Relaxed structures from a DFT study of O on N's site next to interstitial H in GaN (P63mc)

They can include metastable forms and reference structures, such as a clean host or a free molecule. Learned potentials proposed many of the starting structures, and made any amorphous part.

A periodic cell (Ga78HN77O, charge +2), relaxed in HSE06:
157
Lattice="11.1469 -2.7582 5.178 -1.5924 -8.2745 10.356 6.3697 -5.5163 -10.356" pbc="T T T"
N 7.972 -6.444 -8.379
Ga 6.36 -7.361 -7.752
N 6.369 -7.355 -5.809
N 9.559 -7.356 -5.805
N 12.742 -7.355 -5.818
N 4.777 -4.598 -5.809
Ga 6.378 -9.189 -5.188
Ga 4.774 -6.436 -5.176
Ga 7.964 -6.436 -5.175
Ga 11.148 -6.435 -5.173
N 6.368 -9.205 -3.231
N 9.554 -9.194 -3.225
N 12.739 -9.193 -3.227
N 15.928 -9.189 -3.22
N 4.774 -6.442 -3.225
N 7.962 -6.438 -3.226
N 11.148 -6.437 -3.225
N 3.182 -3.683 -3.227
N 6.369 -3.68 -3.224
Ga 7.971 -10.098 -2.596
Ga 11.149 -10.112 -2.593
Ga 14.327 -10.11 -2.589
Ga 4.772 -10.024 -2.578
Ga 9.557 -7.353 -2.591
Ga 12.737 -7.357 -2.589
Ga 15.912 -7.356 -2.573
Ga 6.373 -7.344 -2.592
Ga 4.78 -4.601 -2.593
Ga 7.961 -4.599 -2.589
N 6.218 -12.929 -0.731
N 4.767 -10.079 -0.652
N 7.939 -10.135 -0.642
N 11.138 -10.119 -0.639
N 14.329 -10.113 -0.637
N 6.375 -7.357 -0.641
N 9.55 -7.363 -0.638
N 12.738 -7.358 -0.637
N 3.181 -7.344 -0.641
N 4.791 -4.606 -0.641
N 7.968 -4.597 -0.635
N 11.145 -4.604 -0.638
N 3.216 -1.864 -0.645
Ga 11.147 -11.95 -0.003
Ga 8.036 -11.915 0.038
Ga 14.318 -11.945 -0.011
Ga 6.372 -9.175 0.012
Ga 9.557 -9.192 0
Ga 12.734 -9.195 -0.004
Ga 4.782 -6.438 -0.001
Ga 7.965 -6.435 -0.001
Ga 11.145 -6.446 -0.005
Ga 14.329 -6.442 -0.002
Ga 3.204 -3.713 0
Ga 6.376 -3.682 -0.002
Ga 9.557 -3.688 -0.008
Ga 4.689 -11.834 0.071
Ga 1.655 -1.079 0.081
N 7.944 -11.963 1.943
N 11.136 -11.956 1.948
N 14.324 -11.962 1.946
N 9.545 -9.202 1.949
N 12.731 -9.199 1.95
N 4.782 -6.436 1.949
N 9.558 -14.712 1.951
N 4.772 -11.94 1.971
N 3.185 -9.193 1.951
N 6.367 -9.194 1.954
N 1.593 -6.435 1.955
N 7.966 -6.434 1.952
N 11.145 -6.44 1.952
N 3.191 -3.678 1.95
N 6.378 -3.676 1.952
N 9.572 -3.668 1.954
Ga 6.36 -12.875 2.602
Ga 9.555 -12.88 2.598
Ga 12.725 -12.864 2.594
Ga 4.775 -10.092 2.614
Ga 7.955 -10.107 2.598
Ga 11.14 -10.114 2.59
Ga 14.323 -10.101 2.586
Ga 3.19 -7.351 2.584
Ga 9.551 -7.361 2.588
Ga 12.738 -7.362 2.587
Ga 6.372 -7.349 2.591
Ga 1.597 -4.593 2.582
Ga 4.784 -4.6 2.589
Ga 7.961 -4.603 2.589
Ga 11.151 -4.616 2.584
Ga 3.205 -1.852 2.614
Ga 6.366 -1.844 2.589
N 14.35 -15.614 4.535
N 6.367 -12.872 4.541
N 9.55 -12.871 4.542
N 12.735 -12.868 4.542
N 1.597 -10.118 4.538
N 7.96 -10.117 4.544
N 11.144 -10.113 4.543
N 3.191 -7.357 4.537
N 6.374 -7.354 4.542
N 9.553 -7.357 4.542
N 12.74 -7.352 4.542
N 1.596 -4.589 4.536
N 4.782 -4.596 4.54
N 7.974 -4.59 4.541
N 11.165 -4.586 4.546
N 4.778 -10.111 4.552
Ga 1.614 -6.423 5.143
Ga 12.719 -14.703 5.183
Ga 4.776 -11.952 5.183
Ga 7.958 -11.954 5.182
Ga 11.138 -11.949 5.18
Ga 14.304 -11.921 5.184
Ga 3.185 -9.194 5.175
Ga 6.371 -9.191 5.182
Ga 9.552 -9.197 5.18
Ga 12.733 -9.191 5.177
Ga 11.141 -6.452 5.177
Ga 4.784 -6.434 5.173
Ga 7.963 -6.434 5.177
Ga 3.193 -3.678 5.178
Ga 6.371 -3.678 5.178
Ga 9.552 -3.684 5.197
N 12.741 -14.712 7.127
N 7.96 -11.954 7.133
N 11.146 -11.953 7.135
N 3.182 -9.194 7.13
N 6.369 -9.194 7.134
N 9.554 -9.194 7.142
N 1.606 -6.416 7.109
N 4.777 -6.435 7.128
N 7.962 -6.432 7.132
N 11.148 -6.432 7.13
Ga 0.086 -7.374 7.657
Ga 9.552 -12.875 7.763
Ga 12.74 -12.873 7.764
Ga 1.603 -10.128 7.754
Ga 4.779 -10.118 7.762
Ga 7.955 -10.119 7.755
Ga 11.152 -10.116 7.755
Ga 3.202 -7.36 7.751
Ga 6.371 -7.354 7.76
Ga 9.553 -7.348 7.754
H -0.992 -7.98 9.434
N 4.784 -10.115 9.718
N 7.963 -10.115 9.731
N 11.15 -10.113 9.738
N 3.159 -7.367 9.709
N 6.361 -7.356 9.717
N 9.552 -7.35 9.729
Ga 9.551 -9.189 10.24
Ga 11.148 -11.974 10.329
Ga 6.365 -9.19 10.346
Ga 3.202 -9.208 10.36
N 11.143 -11.952 12.293
N 6.38 -9.186 12.304
O 9.56 -9.187 12.294
Ga 7.89 -10.146 12.961

A periodic cell (Ga78HN77O), relaxed in HSE06:
157
Lattice="11.1469 -2.7582 5.178 -1.5924 -8.2745 10.356 6.3697 -5.5163 -10.356" pbc="T T T"
N 7.96 -6.436 -8.402
Ga 6.365 -7.358 -7.771
N 6.367 -7.361 -5.817
N 9.556 -7.357 -5.821
N 12.744 -7.357 -5.823
N 4.768 -4.602 -5.822
Ga 6.365 -9.2 -5.177
Ga 4.777 -6.439 -5.18
Ga 7.961 -6.445 -5.195
Ga 11.151 -6.438 -5.19
N 6.341 -3.662 -3.254
N 6.376 -9.18 -3.221
N 9.557 -9.208 -3.245
N 12.739 -9.194 -3.224
N 15.922 -9.195 -3.226
N 4.785 -6.434 -3.224
N 7.968 -6.431 -3.234
N 11.15 -6.439 -3.244
N 3.177 -3.673 -3.231
Ga 7.933 -4.58 -2.711
Ga 4.785 -10.101 -2.588
Ga 7.963 -10.112 -2.592
Ga 11.149 -10.117 -2.59
Ga 14.331 -10.115 -2.589
Ga 9.565 -7.371 -2.614
Ga 12.735 -7.355 -2.582
Ga 15.918 -7.356 -2.596
Ga 6.383 -7.342 -2.575
Ga 4.761 -4.595 -2.603
O 7.794 -4.499 -0.789
N 9.58 -7.429 -0.688
N 11.224 -4.584 -0.688
N 6.366 -12.869 -0.635
N 4.793 -10.092 -0.634
N 7.96 -10.118 -0.639
N 11.163 -10.136 -0.639
N 14.334 -10.118 -0.635
N 12.731 -7.354 -0.633
N 3.199 -7.348 -0.637
N 6.426 -7.302 -0.62
N 4.752 -4.594 -0.647
N 3.179 -1.835 -0.638
Ga 11.157 -11.966 -0.002
Ga 14.333 -11.958 0
Ga 4.784 -11.935 0.006
Ga 7.956 -11.95 -0.001
Ga 3.191 -9.187 -0.003
Ga 6.389 -9.165 0.001
Ga 9.568 -9.226 -0.012
Ga 12.74 -9.191 -0.003
Ga 4.797 -6.432 0.003
Ga 11.112 -6.418 -0.005
Ga 14.321 -6.436 -0.008
Ga 3.162 -3.674 -0.003
Ga 6.275 -3.624 -0.008
Ga 1.586 -0.916 0.001
Ga 8.073 -6.432 0.059
Ga 9.609 -3.776 0.061
H 9.356 -5.401 0.533
N 9.556 -14.713 1.949
N 3.186 -9.191 1.949
N 9.555 -9.194 1.946
N 1.589 -6.434 1.949
N 3.186 -3.679 1.95
N 6.381 -3.684 1.925
N 4.776 -11.951 1.959
N 7.961 -11.953 1.953
N 11.148 -11.951 1.95
N 14.335 -11.948 1.953
N 6.368 -9.197 1.953
N 12.743 -9.194 1.952
N 7.917 -6.463 2.017
N 4.77 -6.438 1.955
N 11.147 -6.438 1.961
N 9.556 -3.622 2.018
Ga 6.369 -12.871 2.587
Ga 9.557 -12.871 2.583
Ga 12.741 -12.865 2.586
Ga 4.777 -10.111 2.584
Ga 7.964 -10.11 2.585
Ga 11.147 -10.109 2.583
Ga 14.335 -10.11 2.587
Ga 3.178 -7.353 2.587
Ga 6.344 -7.37 2.617
Ga 9.55 -7.355 2.597
Ga 12.733 -7.354 2.585
Ga 1.59 -4.597 2.586
Ga 4.781 -4.602 2.584
Ga 7.976 -4.604 2.598
Ga 11.143 -4.595 2.596
Ga 3.185 -1.84 2.583
Ga 6.377 -1.838 2.583
N 6.366 -12.871 4.544
N 9.56 -12.871 4.535
N 12.747 -12.866 4.537
N 1.615 -10.113 4.536
N 4.782 -10.107 4.536
N 7.965 -10.114 4.54
N 11.15 -10.108 4.537
N 12.731 -7.355 4.541
N 3.183 -7.349 4.541
N 1.591 -4.594 4.538
N 4.784 -4.597 4.534
N 7.96 -4.594 4.55
N 11.146 -4.597 4.55
N 14.335 -15.608 4.566
N 6.359 -7.363 4.566
N 9.551 -7.359 4.551
Ga 4.759 -11.945 5.148
Ga 12.736 -14.702 5.183
Ga 7.968 -11.951 5.162
Ga 11.155 -11.946 5.166
Ga 3.192 -9.188 5.174
Ga 6.374 -9.201 5.187
Ga 9.555 -9.197 5.183
Ga 12.744 -9.193 5.174
Ga 1.591 -6.43 5.177
Ga 4.774 -6.435 5.184
Ga 7.957 -6.437 5.179
Ga 11.14 -6.437 5.18
Ga 3.187 -3.683 5.165
Ga 6.371 -3.676 5.182
Ga 9.554 -3.669 5.176
N 12.733 -14.708 7.133
N 7.961 -11.961 7.123
N 11.157 -11.945 7.111
N 3.179 -9.187 7.128
N 6.374 -9.205 7.14
N 9.546 -9.204 7.139
N 1.589 -6.434 7.13
N 4.778 -6.441 7.135
N 7.961 -6.439 7.134
N 11.143 -6.44 7.133
Ga 9.574 -12.873 7.742
Ga 12.742 -12.869 7.762
Ga 1.586 -10.11 7.762
Ga 4.769 -10.102 7.757
Ga 7.961 -10.132 7.786
Ga 11.147 -10.113 7.765
Ga -0.003 -7.353 7.766
Ga 6.372 -7.362 7.768
Ga 9.551 -7.362 7.77
Ga 3.18 -7.35 7.766
N 7.951 -10.188 9.741
N 4.764 -10.093 9.711
N 11.152 -10.106 9.718
N 6.379 -7.377 9.721
N 9.55 -7.373 9.724
N 3.181 -7.348 9.719
Ga 11.177 -11.945 10.345
Ga 3.171 -9.178 10.353
Ga 6.38 -9.216 10.361
Ga 9.543 -9.219 10.36
N 11.144 -11.949 12.304
N 6.369 -9.185 12.311
N 9.558 -9.18 12.313
Ga 7.965 -10.079 12.973

A periodic cell (Ga78HN77O, charge +2), relaxed in DD-r2SCAN (18.4% exact exchange):
157
Lattice="11.0986 -2.7462 5.1569 -1.5855 -8.2385 10.3138 6.342 -5.4924 -10.3138" pbc="T T T"
N 7.936 -6.415 -8.345
Ga 6.332 -7.328 -7.72
N 6.34 -7.322 -5.785
N 9.516 -7.323 -5.781
N 12.686 -7.322 -5.795
N 4.756 -4.577 -5.785
Ga 6.349 -9.148 -5.167
Ga 4.752 -6.407 -5.154
Ga 7.929 -6.407 -5.154
Ga 11.099 -6.406 -5.152
N 6.339 -9.165 -3.218
N 9.512 -9.152 -3.212
N 12.683 -9.152 -3.214
N 15.858 -9.148 -3.207
N 4.753 -6.414 -3.212
N 7.927 -6.41 -3.213
N 11.099 -6.408 -3.212
N 3.167 -3.666 -3.213
N 6.341 -3.663 -3.21
Ga 7.936 -10.053 -2.585
Ga 11.1 -10.067 -2.582
Ga 14.264 -10.066 -2.578
Ga 4.75 -9.981 -2.568
Ga 6.344 -7.312 -2.581
Ga 9.515 -7.32 -2.58
Ga 12.681 -7.324 -2.578
Ga 15.843 -7.324 -2.562
Ga 4.758 -4.58 -2.582
Ga 7.925 -4.578 -2.578
N 6.2 -12.864 -0.726
N 4.745 -10.035 -0.65
N 7.903 -10.091 -0.64
N 11.088 -10.074 -0.637
N 14.266 -10.068 -0.634
N 3.167 -7.311 -0.639
N 6.346 -7.325 -0.639
N 9.507 -7.331 -0.635
N 12.682 -7.326 -0.635
N 4.77 -4.585 -0.639
N 7.932 -4.576 -0.632
N 11.096 -4.583 -0.635
N 3.201 -1.855 -0.643
Ga 7.993 -11.867 0.034
Ga 11.096 -11.898 -0.003
Ga 14.255 -11.892 -0.011
Ga 9.513 -9.152 0
Ga 12.677 -9.155 -0.003
Ga 6.344 -9.135 0.011
Ga 4.761 -6.41 -0.001
Ga 7.93 -6.406 -0.001
Ga 11.096 -6.417 -0.004
Ga 14.266 -6.413 -0.001
Ga 3.19 -3.696 0
Ga 6.348 -3.665 -0.002
Ga 9.515 -3.672 -0.007
Ga 4.668 -11.782 0.071
Ga 1.648 -1.075 0.082
N 9.515 -14.647 1.943
N 7.908 -11.911 1.933
N 11.086 -11.903 1.94
N 14.261 -11.91 1.938
N 3.171 -9.152 1.942
N 6.338 -9.153 1.945
N 9.503 -9.161 1.941
N 12.675 -9.159 1.942
N 1.585 -6.406 1.947
N 4.76 -6.407 1.941
N 7.931 -6.405 1.943
N 11.096 -6.411 1.944
N 3.177 -3.661 1.942
N 6.35 -3.659 1.943
N 9.53 -3.65 1.947
N 4.751 -11.888 1.963
Ga 6.331 -12.818 2.593
Ga 9.511 -12.823 2.587
Ga 12.669 -12.807 2.583
Ga 7.92 -10.063 2.587
Ga 11.09 -10.07 2.58
Ga 14.26 -10.057 2.576
Ga 4.754 -10.048 2.604
Ga 3.176 -7.318 2.573
Ga 6.344 -7.317 2.581
Ga 9.509 -7.329 2.578
Ga 12.682 -7.329 2.577
Ga 1.589 -4.572 2.571
Ga 4.763 -4.579 2.578
Ga 7.926 -4.582 2.579
Ga 11.101 -4.595 2.574
Ga 3.191 -1.843 2.603
Ga 6.338 -1.835 2.579
N 14.288 -15.545 4.516
N 6.338 -12.816 4.523
N 9.507 -12.815 4.523
N 12.679 -12.811 4.523
N 1.589 -10.073 4.52
N 4.757 -10.066 4.534
N 7.925 -10.072 4.525
N 11.094 -10.068 4.525
N 3.177 -7.324 4.518
N 6.346 -7.321 4.523
N 9.511 -7.324 4.523
N 12.684 -7.319 4.523
N 1.588 -4.568 4.517
N 4.761 -4.576 4.522
N 7.938 -4.569 4.522
N 11.116 -4.565 4.528
Ga 1.607 -6.394 5.121
Ga 12.664 -14.638 5.162
Ga 4.754 -11.899 5.163
Ga 7.923 -11.901 5.162
Ga 11.088 -11.896 5.16
Ga 14.241 -11.868 5.163
Ga 3.17 -9.154 5.155
Ga 6.343 -9.15 5.161
Ga 9.509 -9.156 5.159
Ga 12.677 -9.15 5.157
Ga 4.763 -6.406 5.152
Ga 7.927 -6.406 5.156
Ga 11.092 -6.423 5.156
Ga 3.179 -3.661 5.157
Ga 6.343 -3.661 5.157
Ga 9.51 -3.667 5.176
N 12.685 -14.647 7.098
N 7.925 -11.901 7.105
N 11.097 -11.9 7.106
N 3.167 -9.153 7.101
N 6.341 -9.153 7.105
N 9.511 -9.153 7.113
N 1.599 -6.386 7.079
N 4.756 -6.406 7.099
N 7.927 -6.403 7.103
N 11.098 -6.403 7.101
Ga 0.085 -7.339 7.624
Ga 9.51 -12.819 7.732
Ga 12.684 -12.816 7.733
Ga 1.595 -10.083 7.723
Ga 4.758 -10.073 7.731
Ga 7.92 -10.074 7.725
Ga 11.103 -10.071 7.724
Ga 3.188 -7.327 7.72
Ga 6.342 -7.321 7.729
Ga 9.51 -7.315 7.723
H -0.975 -7.942 9.397
N 4.763 -10.07 9.678
N 7.928 -10.07 9.693
N 11.1 -10.068 9.699
N 3.143 -7.334 9.67
N 6.332 -7.323 9.677
N 9.51 -7.318 9.69
Ga 9.509 -9.148 10.201
Ga 11.099 -11.921 10.288
Ga 3.187 -9.167 10.318
Ga 6.336 -9.149 10.304
N 11.093 -11.898 12.244
O 9.518 -9.147 12.245
N 6.352 -9.145 12.254
Ga 7.857 -10.1 12.908

A periodic cell (Ga78HN77O), relaxed in DD-r2SCAN (18.4% exact exchange):
157
Lattice="11.0986 -2.7462 5.1569 -1.5855 -8.2385 10.3138 6.342 -5.4924 -10.3138" pbc="T T T"
N 7.925 -6.409 -8.367
Ga 6.337 -7.327 -7.738
N 6.338 -7.33 -5.793
N 9.514 -7.326 -5.797
N 12.688 -7.326 -5.799
N 4.746 -4.583 -5.797
Ga 6.336 -9.161 -5.155
Ga 4.755 -6.412 -5.158
Ga 7.925 -6.417 -5.172
Ga 11.102 -6.411 -5.168
N 9.515 -9.17 -3.232
N 12.683 -9.155 -3.21
N 15.852 -9.156 -3.212
N 6.347 -9.14 -3.207
N 4.763 -6.407 -3.21
N 7.933 -6.404 -3.22
N 11.101 -6.412 -3.23
N 3.162 -3.658 -3.217
N 6.312 -3.647 -3.24
Ga 7.898 -4.561 -2.698
Ga 4.764 -10.058 -2.577
Ga 7.928 -10.069 -2.58
Ga 11.1 -10.075 -2.579
Ga 14.268 -10.072 -2.577
Ga 6.354 -7.311 -2.563
Ga 9.523 -7.34 -2.603
Ga 12.679 -7.324 -2.571
Ga 15.848 -7.325 -2.585
Ga 4.739 -4.576 -2.592
O 7.757 -4.478 -0.786
N 9.538 -7.398 -0.686
N 11.174 -4.565 -0.685
N 6.337 -12.814 -0.632
N 7.924 -10.075 -0.636
N 11.114 -10.093 -0.636
N 14.27 -10.075 -0.632
N 4.772 -10.048 -0.631
N 3.185 -7.317 -0.634
N 6.398 -7.27 -0.616
N 12.674 -7.323 -0.629
N 4.731 -4.575 -0.644
N 3.164 -1.828 -0.635
Ga 4.763 -11.883 0.007
Ga 7.92 -11.899 0
Ga 11.108 -11.916 -0.001
Ga 14.269 -11.907 0.001
Ga 9.525 -9.186 -0.011
Ga 12.684 -9.152 -0.002
Ga 3.177 -9.148 -0.002
Ga 6.361 -9.125 0.002
Ga 4.775 -6.405 0.004
Ga 11.063 -6.391 -0.005
Ga 14.258 -6.408 -0.007
Ga 3.147 -3.659 -0.002
Ga 6.247 -3.609 -0.007
Ga 1.578 -0.913 0.002
Ga 8.039 -6.401 0.06
Ga 9.563 -3.764 0.061
H 9.312 -5.378 0.522
N 9.514 -14.65 1.942
N 7.926 -11.902 1.946
N 11.098 -11.9 1.943
N 14.272 -11.897 1.946
N 3.171 -9.152 1.942
N 6.339 -9.158 1.946
N 9.513 -9.155 1.939
N 12.687 -9.155 1.945
N 1.581 -6.407 1.942
N 4.748 -6.41 1.947
N 3.172 -3.664 1.942
N 6.353 -3.669 1.918
N 4.754 -11.9 1.951
N 7.882 -6.435 2.009
N 11.097 -6.41 1.953
N 9.513 -3.608 2.01
Ga 6.34 -12.816 2.578
Ga 9.514 -12.816 2.573
Ga 12.685 -12.81 2.576
Ga 4.755 -10.067 2.574
Ga 7.928 -10.067 2.575
Ga 11.098 -10.066 2.574
Ga 14.272 -10.067 2.578
Ga 3.163 -7.322 2.578
Ga 6.316 -7.339 2.607
Ga 9.507 -7.324 2.588
Ga 12.676 -7.323 2.575
Ga 1.582 -4.578 2.577
Ga 4.759 -4.582 2.575
Ga 7.94 -4.584 2.59
Ga 11.094 -4.575 2.587
Ga 3.17 -1.832 2.574
Ga 6.348 -1.831 2.574
N 14.272 -15.541 4.548
N 6.337 -12.816 4.526
N 9.517 -12.816 4.517
N 12.69 -12.811 4.519
N 1.607 -10.069 4.518
N 4.76 -10.064 4.519
N 7.93 -10.071 4.522
N 11.101 -10.065 4.519
N 3.168 -7.318 4.523
N 6.331 -7.332 4.548
N 9.508 -7.328 4.533
N 12.674 -7.324 4.523
N 1.583 -4.575 4.52
N 4.762 -4.578 4.516
N 7.925 -4.575 4.533
N 11.096 -4.578 4.532
Ga 4.738 -11.894 5.129
Ga 7.932 -11.901 5.142
Ga 11.106 -11.895 5.145
Ga 3.172 -3.668 5.145
Ga 12.68 -14.639 5.163
Ga 6.346 -9.162 5.167
Ga 9.513 -9.158 5.163
Ga 12.688 -9.154 5.154
Ga 3.177 -9.149 5.154
Ga 1.583 -6.403 5.157
Ga 4.752 -6.408 5.164
Ga 7.922 -6.41 5.16
Ga 11.09 -6.41 5.16
Ga 6.342 -3.661 5.162
Ga 9.512 -3.653 5.156
N 12.677 -14.645 7.104
N 7.925 -11.91 7.095
N 11.108 -11.894 7.083
N 6.346 -9.166 7.112
N 9.504 -9.165 7.111
N 3.164 -9.148 7.1
N 1.581 -6.407 7.102
N 4.756 -6.414 7.106
N 7.926 -6.412 7.106
N 11.093 -6.413 7.105
Ga 9.531 -12.818 7.711
Ga 12.685 -12.813 7.732
Ga 1.578 -10.067 7.731
Ga 4.747 -10.059 7.726
Ga 11.098 -10.071 7.735
Ga -0.005 -7.322 7.736
Ga 3.165 -7.319 7.735
Ga 6.343 -7.331 7.738
Ga 9.509 -7.331 7.74
Ga 7.926 -10.089 7.756
N 4.742 -10.05 9.672
N 7.915 -10.146 9.702
N 11.102 -10.063 9.679
N 3.166 -7.317 9.68
N 6.35 -7.346 9.683
N 9.507 -7.342 9.686
Ga 11.127 -11.894 10.304
Ga 6.352 -9.177 10.319
Ga 9.5 -9.181 10.319
Ga 3.156 -9.139 10.312
N 11.094 -11.898 12.254
N 6.34 -9.146 12.261
N 9.515 -9.141 12.264
Ga 7.929 -10.037 12.92

A periodic cell (Ga78HN77O, charge +2), relaxed in r2SCAN:
157
Lattice="11.1433 -2.7573 5.1844 -1.5919 -8.2718 10.3687 6.3676 -5.5145 -10.3687" pbc="T T T"
N 7.969 -6.442 -8.389
Ga 6.357 -7.358 -7.761
N 6.366 -7.351 -5.817
N 9.555 -7.352 -5.812
N 12.737 -7.351 -5.826
N 4.775 -4.596 -5.817
Ga 6.375 -9.185 -5.193
Ga 4.771 -6.433 -5.181
Ga 7.96 -6.433 -5.181
Ga 11.144 -6.432 -5.178
N 6.365 -9.201 -3.236
N 9.551 -9.189 -3.23
N 12.734 -9.19 -3.232
N 15.921 -9.185 -3.225
N 4.772 -6.439 -3.231
N 7.959 -6.436 -3.231
N 11.144 -6.434 -3.23
N 3.18 -3.68 -3.232
N 6.366 -3.678 -3.229
Ga 7.968 -10.094 -2.598
Ga 11.145 -10.107 -2.594
Ga 14.321 -10.106 -2.59
Ga 4.769 -10.02 -2.58
Ga 12.732 -7.353 -2.591
Ga 15.906 -7.353 -2.575
Ga 6.369 -7.34 -2.593
Ga 9.553 -7.349 -2.593
Ga 4.777 -4.598 -2.595
Ga 7.957 -4.596 -2.591
N 6.224 -12.916 -0.731
N 4.764 -10.073 -0.654
N 7.935 -10.132 -0.644
N 11.133 -10.115 -0.641
N 14.323 -10.109 -0.638
N 6.372 -7.354 -0.643
N 9.545 -7.36 -0.64
N 12.733 -7.355 -0.639
N 3.179 -7.34 -0.643
N 4.789 -4.604 -0.643
N 7.965 -4.595 -0.637
N 11.14 -4.602 -0.64
N 3.216 -1.864 -0.647
Ga 8.028 -11.914 0.037
Ga 11.142 -11.946 -0.002
Ga 14.312 -11.94 -0.01
Ga 6.37 -9.171 0.013
Ga 9.552 -9.189 0.001
Ga 12.729 -9.191 -0.002
Ga 4.78 -6.436 0
Ga 7.962 -6.432 0
Ga 11.141 -6.443 -0.003
Ga 14.324 -6.439 -0.001
Ga 3.203 -3.712 0.002
Ga 6.374 -3.68 0
Ga 9.554 -3.686 -0.006
Ga 4.687 -11.828 0.071
Ga 1.656 -1.081 0.085
N 7.94 -11.958 1.944
N 11.131 -11.951 1.949
N 14.318 -11.957 1.947
N 9.554 -14.706 1.953
N 4.77 -11.935 1.973
N 3.183 -9.189 1.952
N 6.364 -9.189 1.955
N 9.542 -9.197 1.951
N 12.726 -9.196 1.951
N 1.592 -6.432 1.957
N 4.779 -6.433 1.951
N 7.963 -6.431 1.953
N 11.141 -6.437 1.954
N 3.19 -3.676 1.952
N 6.375 -3.674 1.953
N 9.568 -3.666 1.956
Ga 6.357 -12.869 2.606
Ga 9.55 -12.875 2.602
Ga 12.72 -12.859 2.598
Ga 4.773 -10.088 2.618
Ga 7.952 -10.103 2.602
Ga 11.135 -10.11 2.595
Ga 14.318 -10.097 2.591
Ga 9.548 -7.357 2.592
Ga 12.733 -7.358 2.592
Ga 3.189 -7.348 2.588
Ga 6.37 -7.346 2.596
Ga 1.596 -4.591 2.586
Ga 4.782 -4.598 2.593
Ga 7.958 -4.601 2.594
Ga 11.147 -4.613 2.589
Ga 3.204 -1.851 2.618
Ga 6.363 -1.842 2.594
N 14.344 -15.608 4.541
N 6.364 -12.868 4.545
N 9.545 -12.866 4.546
N 12.73 -12.863 4.546
N 1.595 -10.113 4.543
N 7.957 -10.113 4.547
N 11.139 -10.109 4.547
N 3.19 -7.353 4.541
N 6.372 -7.35 4.546
N 9.549 -7.354 4.546
N 12.735 -7.349 4.546
N 1.595 -4.586 4.54
N 4.78 -4.594 4.545
N 7.97 -4.588 4.546
N 4.776 -10.107 4.557
N 11.161 -4.584 4.552
Ga 1.613 -6.42 5.149
Ga 12.714 -14.697 5.191
Ga 4.773 -11.947 5.19
Ga 7.954 -11.949 5.189
Ga 11.133 -11.944 5.188
Ga 14.297 -11.916 5.191
Ga 3.183 -9.191 5.183
Ga 6.368 -9.187 5.189
Ga 9.547 -9.193 5.187
Ga 12.727 -9.187 5.185
Ga 4.782 -6.432 5.18
Ga 7.959 -6.432 5.185
Ga 11.136 -6.449 5.185
Ga 3.191 -3.676 5.186
Ga 6.369 -3.676 5.186
Ga 9.548 -3.682 5.204
N 12.736 -14.706 7.135
N 7.956 -11.95 7.141
N 11.142 -11.949 7.142
N 3.18 -9.19 7.138
N 6.366 -9.19 7.142
N 9.549 -9.19 7.149
N 1.607 -6.411 7.114
N 4.775 -6.432 7.136
N 7.959 -6.429 7.139
N 11.143 -6.43 7.138
Ga 0.088 -7.369 7.667
Ga 9.548 -12.87 7.774
Ga 12.735 -12.868 7.775
Ga 1.602 -10.123 7.765
Ga 4.777 -10.113 7.773
Ga 7.952 -10.114 7.766
Ga 11.148 -10.112 7.766
Ga 3.201 -7.357 7.762
Ga 6.368 -7.351 7.771
Ga 9.548 -7.345 7.765
H -0.98 -7.978 9.447
N 4.782 -10.111 9.728
N 7.959 -10.111 9.742
N 11.146 -10.109 9.748
N 3.157 -7.364 9.72
N 6.358 -7.352 9.727
N 9.548 -7.347 9.74
Ga 11.143 -11.969 10.343
Ga 9.547 -9.185 10.256
Ga 3.201 -9.204 10.374
Ga 6.362 -9.186 10.36
N 11.138 -11.947 12.308
N 6.377 -9.181 12.318
O 9.556 -9.183 12.308
Ga 7.888 -10.142 12.979
